Relaxed structures: P63/mmc Mg(0001) on Fm-3m TiC(100)

12 cells of Mg(0001) on 11 of TiC(100), with [11-20] along [01-2]; the film is strained by +3.1% and −2.6% in the plane and −0.1% along its normal. The learned potential PET-MAD placed the film on the substrate, for up to three pairs of terminations. DFT then relaxed up to 6 Å on each side of the interface, with the rest of the substrate held and the rest of the film rigid, and the same atoms of each slab alone.

The interface (C66Mg60Ti66), relaxed in r2SCAN+rVV10:
192
Lattice="3.0589 9.1767 0 -9.1767 6.1178 0 0 0 38.4" pbc="T T F"
C -0.001 0 7.514
C -3.06 3.059 7.514
C -0.001 3.059 7.514
C -6.119 6.118 7.514
C -3.06 6.118 7.514
C -0.001 6.118 7.514
C -6.119 9.177 7.514
C -3.06 9.177 7.514
C -0.001 9.177 7.514
C -6.119 12.236 7.514
C -3.06 12.236 7.514
Ti -1.531 1.53 7.615
Ti -4.59 4.589 7.615
Ti -1.531 4.589 7.615
Ti 1.528 4.589 7.615
Ti -7.649 7.648 7.615
Ti -4.59 7.648 7.615
Ti -1.531 7.648 7.615
Ti 1.528 7.648 7.615
Ti -4.59 10.707 7.615
Ti -1.531 10.707 7.615
Ti -4.59 13.766 7.615
Ti -0.001 0.002 9.704
C -1.531 1.529 9.688
Ti -3.06 3.061 9.704
Ti -0.001 3.061 9.704
C -4.59 4.588 9.688
C -1.531 4.588 9.688
C 1.528 4.588 9.688
Ti -6.119 6.12 9.704
Ti -3.06 6.12 9.704
Ti -0.001 6.12 9.704
C -7.649 7.647 9.688
C -4.59 7.647 9.688
C -1.531 7.647 9.688
C 1.528 7.647 9.688
Ti -6.119 9.178 9.704
Ti -3.06 9.178 9.704
Ti -0.001 9.178 9.704
C -4.59 10.706 9.688
C -1.531 10.706 9.688
Ti -6.119 12.237 9.704
Ti -3.06 12.237 9.704
C -4.59 13.764 9.688
C 0 -0.001 11.841
Ti -1.53 1.532 11.848
C -3.059 3.058 11.841
C 0 3.058 11.841
Ti -4.589 4.591 11.848
Ti -1.53 4.591 11.848
Ti 1.528 4.591 11.848
C -6.118 6.117 11.841
C -3.059 6.117 11.841
C 0 6.117 11.841
Ti -7.648 7.649 11.848
Ti -4.589 7.65 11.848
Ti -1.53 7.649 11.848
Ti 1.528 7.649 11.848
C -6.118 9.176 11.841
C -3.059 9.176 11.841
C 0 9.176 11.841
Ti -4.589 10.708 11.848
Ti -1.53 10.708 11.848
C -6.118 12.235 11.841
C -3.059 12.235 11.841
Ti -4.589 13.767 11.848
Ti -0.001 0.001 13.993
C -1.528 1.531 14.022
Ti -3.057 3.06 13.988
Ti 0 3.059 13.991
C -4.591 4.587 14.012
C -1.531 4.588 14.016
C 1.528 4.589 14.025
Ti -6.12 6.119 13.992
Ti -3.059 6.118 13.991
Ti 0.001 6.118 13.992
C -1.529 7.65 14.013
C 1.53 7.648 14.017
C -7.647 7.651 14.018
C -4.589 7.651 14.013
Ti -6.12 9.176 13.989
Ti -3.06 9.175 13.986
Ti 0.001 9.176 13.989
C -4.59 10.707 14.028
C -1.53 10.707 14.025
Ti -6.12 12.238 13.99
Ti -3.06 12.239 13.986
C -4.591 13.764 14.016
Ti -1.529 1.53 16.129
Ti -4.588 4.59 16.122
Ti -1.528 4.589 16.128
Ti 1.53 4.59 16.131
Ti -7.649 7.649 16.131
Ti -4.591 7.647 16.124
Ti -1.528 7.646 16.123
Ti 1.53 7.647 16.131
Ti -4.591 10.707 16.117
Ti -1.53 10.706 16.118
Ti -4.593 13.767 16.128
C 0.001 0.005 16.192
C -3.061 3.053 16.19
C 0.002 3.061 16.194
C -6.12 6.119 16.179
C -3.061 6.116 16.172
C 0 6.115 16.186
C -6.115 9.184 16.197
C -3.057 9.185 16.188
C 0.002 9.184 16.189
C -6.121 12.229 16.2
C -3.065 12.227 16.189
Ti -3.063 3.07 18.227
Ti 0.001 3.061 18.237
Ti -9.165 6.117 18.24
Ti -6.116 6.114 18.225
Ti -3.067 6.118 18.217
Ti -0.015 6.129 18.235
Ti -6.111 9.164 18.24
Ti -3.048 9.152 18.221
Ti 0.014 9.164 18.228
Ti -6.134 12.251 18.248
Ti -3.067 12.258 18.218
C -4.6 4.589 18.344
C -4.579 7.64 18.343
C -1.528 7.646 18.337
C -1.543 4.595 18.378
C -7.633 7.646 18.389
C 1.528 7.652 18.359
C -4.595 13.767 18.359
C -1.523 1.535 18.454
C 1.523 4.593 18.479
C -1.533 10.705 18.531
C -4.583 10.703 18.574
Mg -4.834 4.543 20.526
Mg -2.022 4.592 20.542
Mg -4.342 7.648 20.515
Mg -1.462 7.667 20.519
Mg -0.816 1.627 20.644
Mg 0.729 4.57 20.64
Mg -7.188 7.683 20.577
Mg 1.489 7.699 20.557
Mg -3.097 10.718 20.55
Mg -0.461 10.681 20.611
Mg -4.689 13.696 20.558
Mg -5.742 10.661 20.688
Mg -3.203 6.096 22.997
Mg -4.209 3.041 23.118
Mg -6.244 5.442 23.083
Mg -0.141 6.705 23.062
Mg -2.236 9.161 23.06
Mg -1.132 3.683 23.184
Mg -5.295 8.48 23.157
Mg 0.848 9.773 23.155
Mg -4.203 11.547 23.193
Mg -6.237 13.701 23.197
Mg -8.331 7.577 23.27
Mg -7.252 10.664 23.311
Mg -0.882 1.98 25.69
Mg -2.922 4.274 25.69
Mg 0.137 5.039 25.69
Mg -8.02 5.803 25.69
Mg -4.961 6.568 25.69
Mg -1.902 7.333 25.69
Mg 1.157 8.098 25.69
Mg -7 8.862 25.69
Mg -3.941 9.627 25.69
Mg -0.882 10.392 25.69
Mg -5.981 11.921 25.69
Mg -2.922 12.686 25.69
Mg -4.208 3.008 28.282
Mg -1.149 3.773 28.282
Mg -6.248 5.303 28.282
Mg -3.189 6.067 28.282
Mg -0.13 6.832 28.282
Mg -8.287 7.597 28.282
Mg -5.228 8.361 28.282
Mg -2.169 9.126 28.282
Mg 0.89 9.891 28.282
Mg -7.267 10.656 28.282
Mg -4.208 11.42 28.282
Mg -6.248 13.714 28.282
Mg -0.885 1.98 30.894
Mg -2.924 4.274 30.894
Mg 0.135 5.039 30.894
Mg -8.022 5.804 30.894
Mg -4.963 6.569 30.894
Mg -1.904 7.333 30.894
Mg 1.154 8.098 30.894
Mg -7.003 8.863 30.894
Mg -3.944 9.627 30.894
Mg -0.885 10.392 30.894
Mg -5.983 11.922 30.894
Mg -2.924 12.686 30.894

The strained slab of P63/mmc Mg(0001) alone (Mg60), relaxed in r2SCAN+rVV10:
60
Lattice="3.0589 9.1767 0 -9.1767 6.1178 0 0 0 24" pbc="T T F"
Mg -0.907 1.986 6.801
Mg -2.944 4.285 6.799
Mg 0.113 5.047 6.799
Mg -8.04 5.815 6.798
Mg -4.983 6.579 6.801
Mg -1.924 7.343 6.798
Mg 1.135 8.108 6.801
Mg -7.025 8.868 6.798
Mg -3.962 9.639 6.798
Mg -0.904 10.402 6.8
Mg -6.005 11.929 6.798
Mg -2.945 12.697 6.8
Mg -4.203 3.016 9.41
Mg -1.144 3.779 9.411
Mg -6.24 5.309 9.413
Mg -3.183 6.074 9.413
Mg -0.123 6.837 9.41
Mg -8.28 7.604 9.412
Mg -5.221 8.369 9.41
Mg -2.163 9.13 9.411
Mg 0.895 9.899 9.413
Mg -7.261 10.663 9.411
Mg -4.201 11.427 9.412
Mg -6.239 13.723 9.411
Mg -0.898 1.987 11.999
Mg -2.938 4.281 11.999
Mg 0.121 5.045 11.999
Mg -8.036 5.81 11.999
Mg -4.977 6.575 11.999
Mg -1.918 7.34 11.999
Mg 1.141 8.104 11.999
Mg -7.016 8.869 11.999
Mg -3.957 9.634 11.999
Mg -0.898 10.399 11.999
Mg -5.997 11.928 11.999
Mg -2.938 12.693 11.999
Mg -4.224 3.015 14.59
Mg -1.165 3.78 14.59
Mg -6.264 5.309 14.59
Mg -3.205 6.074 14.59
Mg -0.146 6.839 14.59
Mg -8.303 7.603 14.59
Mg -5.244 8.368 14.59
Mg -2.185 9.133 14.59
Mg 0.874 9.898 14.59
Mg -7.283 10.662 14.59
Mg -4.224 11.427 14.59
Mg -6.264 13.721 14.59
Mg -0.901 1.987 17.202
Mg -2.94 4.281 17.202
Mg 0.119 5.046 17.202
Mg -8.038 5.811 17.202
Mg -4.979 6.575 17.202
Mg -1.92 7.34 17.202
Mg 1.139 8.105 17.202
Mg -7.019 8.869 17.202
Mg -3.96 9.634 17.202
Mg -0.901 10.399 17.202
Mg -5.999 11.928 17.202
Mg -2.94 12.693 17.202
